Relaxed structures: Nb2Pt

In Nb2Pt, a fraction x of the Pt atoms was replaced by Ni. Every composition used one cell of 12 atoms with 4 of these sites, and the atoms and the lattice relaxed.

Nb2Pt (C2/m), relaxed in r2SCAN (our DFT code):
{"group": "C2/m", "cell": {"a": 4.172, "b": 3.763, "c": 6.787, "beta": 107.82}, "sites": [["Nb", "4i", 0.1608, 0.5, 0.3215], ["Pt", "2a", 0, 0, 0]]}

Nb2Pt (C2/m), relaxed in PBEsol (our DFT code):
{"group": "C2/m", "cell": {"a": 4.136, "b": 3.737, "c": 6.741, "beta": 107.78}, "sites": [["Nb", "4i", 0.1608, 0.5, 0.3216], ["Pt", "2a", 0, 0, 0]]}

Nb2Pt (C2/m), relaxed in optPBE-vdW (VASP):
{"group": "C2/m", "cell": {"a": 4.205, "b": 3.788, "c": 6.818, "beta": 107.87}, "sites": [["Nb", "4i", 0.1613, 0.5, 0.3227], ["Pt", "2a", 0, 0, 0]]}

Nb2Pt (C2/m), relaxed in HSE06 (our DFT code):
{"group": "C2/m", "cell": {"a": 4.176, "b": 3.717, "c": 6.781, "beta": 107.88}, "sites": [["Nb", "4i", 0.1613, 0.5, 0.3225], ["Pt", "2a", 0, 0, 0]]}

Nb8NiPt3 (C2/m), relaxed in PBEsol (our DFT code):
{"group": "C2/m", "cell": {"a": 8.33, "b": 7.307, "c": 6.714, "beta": 107.98}, "sites": [["Nb", "4i", 0.1668, 0.5, 0.6777], ["Nb", "4i", 0.1724, 0, 0.6805], ["Nb", "8j", 0.0798, 0.2411, 0.3184], ["Ni", "2a", 0, 0, 0], ["Pt", "2b", 0, 0.5, 0], ["Pt", "4e", 0.25, 0.25, 0]]}

Nb8NiPt3 (C2/m), relaxed in optPBE-vdW (VASP):
{"group": "C2/m", "cell": {"a": 8.47, "b": 7.403, "c": 6.795, "beta": 108.08}, "sites": [["Nb", "4i", 0.1666, 0.5, 0.6766], ["Nb", "4i", 0.1719, 0, 0.6794], ["Nb", "8j", 0.0801, 0.2412, 0.3196], ["Ni", "2a", 0, 0, 0], ["Pt", "2b", 0, 0.5, 0], ["Pt", "4e", 0.25, 0.25, 0]]}

Nb8NiPt3 (C2/m), relaxed in HSE06 (our DFT code):
{"group": "C2/m", "cell": {"a": 8.364, "b": 7.324, "c": 6.741, "beta": 107.98}, "sites": [["Nb", "4i", 0.1675, 0.5, 0.6775], ["Nb", "4i", 0.1715, 0, 0.6795], ["Nb", "8j", 0.0801, 0.2427, 0.32], ["Ni", "2a", 0, 0, 0], ["Pt", "2b", 0, 0.5, 0], ["Pt", "4e", 0.25, 0.25, 0]]}

Nb4NiPt (P2/m), relaxed in r2SCAN (our DFT code):
{"group": "P2/m", "cell": {"a": 4.207, "b": 3.603, "c": 6.738, "beta": 108.16}, "sites": [["Nb", "2m", 0.3402, 0, 0.6807], ["Nb", "2n", 0.1581, 0.5, 0.3157], ["Ni", "1a", 0, 0, 0], ["Pt", "1e", 0.5, 0.5, 0]]}

Nb4NiPt (P2/m), relaxed in PBEsol (our DFT code):
{"group": "P2/m", "cell": {"a": 4.178, "b": 3.57, "c": 6.698, "beta": 108.13}, "sites": [["Nb", "2m", 0.34, 0, 0.6803], ["Nb", "2n", 0.1578, 0.5, 0.3154], ["Ni", "1a", 0, 0, 0], ["Pt", "1e", 0.5, 0.5, 0]]}

Nb4NiPt (P2/m), relaxed in optPBE-vdW (VASP):
{"group": "P2/m", "cell": {"a": 4.243, "b": 3.621, "c": 6.779, "beta": 108.21}, "sites": [["Nb", "2m", 0.3394, 0, 0.6791], ["Nb", "2n", 0.1586, 0.5, 0.3168], ["Ni", "1a", 0, 0, 0], ["Pt", "1e", 0.5, 0.5, 0]]}

Nb4NiPt (P2/m), relaxed in HSE06 (our DFT code):
{"group": "P2/m", "cell": {"a": 4.183, "b": 3.597, "c": 6.713, "beta": 108.12}, "sites": [["Nb", "2m", 0.3397, 0, 0.68], ["Nb", "2n", 0.1592, 0.5, 0.3176], ["Ni", "1a", 0, 0, 0], ["Pt", "1e", 0.5, 0.5, 0]]}

Nb8Ni3Pt (C2/m), relaxed in PBEsol (our DFT code):
{"group": "C2/m", "cell": {"a": 8.342, "b": 7.099, "c": 6.602, "beta": 108.34}, "sites": [["Nb", "4i", 0.17, 0.5, 0.6857], ["Nb", "4i", 0.1733, 0, 0.6887], ["Nb", "8j", 0.0788, 0.2415, 0.3145], ["Ni", "2a", 0, 0, 0], ["Ni", "4e", 0.25, 0.25, 0], ["Pt", "2b", 0, 0.5, 0]]}

Nb8Ni3Pt (C2/m), relaxed in optPBE-vdW (VASP):
{"group": "C2/m", "cell": {"a": 8.479, "b": 7.195, "c": 6.684, "beta": 108.43}, "sites": [["Nb", "4i", 0.1695, 0.5, 0.6843], ["Nb", "4i", 0.1729, 0, 0.6873], ["Nb", "8j", 0.0792, 0.2415, 0.3159], ["Ni", "2a", 0, 0, 0], ["Ni", "4e", 0.25, 0.25, 0], ["Pt", "2b", 0, 0.5, 0]]}

Nb8Ni3Pt (C2/m), relaxed in HSE06 (our DFT code):
{"group": "C2/m", "cell": {"a": 8.359, "b": 7.144, "c": 6.621, "beta": 108.33}, "sites": [["Nb", "4i", 0.1692, 0.5, 0.6836], ["Nb", "4i", 0.1726, 0, 0.6864], ["Nb", "8j", 0.0792, 0.2417, 0.3155], ["Ni", "2a", 0, 0, 0], ["Ni", "4e", 0.25, 0.25, 0], ["Pt", "2b", 0, 0.5, 0]]}

Nb2Ni (C2/m), relaxed in r2SCAN (our DFT code):
{"group": "C2/m", "cell": {"a": 4.19, "b": 3.557, "c": 6.538, "beta": 108.67}, "sites": [["Nb", "4i", 0.154, 0.5, 0.3084], ["Ni", "2a", 0, 0, 0]]}

Nb2Ni (C2/m), relaxed in PBEsol (our DFT code):
{"group": "C2/m", "cell": {"a": 4.164, "b": 3.524, "c": 6.5, "beta": 108.65}, "sites": [["Nb", "4i", 0.1546, 0.5, 0.3089], ["Ni", "2a", 0, 0, 0]]}

Nb2Ni (C2/m), relaxed in optPBE-vdW (VASP):
{"group": "C2/m", "cell": {"a": 4.233, "b": 3.569, "c": 6.582, "beta": 108.72}, "sites": [["Nb", "4i", 0.1554, 0.5, 0.3105], ["Ni", "2a", 0, 0, 0]]}

Nb2Ni (C2/m), relaxed in HSE06 (our DFT code):
{"group": "C2/m", "cell": {"a": 4.178, "b": 3.537, "c": 6.523, "beta": 108.65}, "sites": [["Nb", "4i", 0.1559, 0.5, 0.3112], ["Ni", "2a", 0, 0, 0]]}
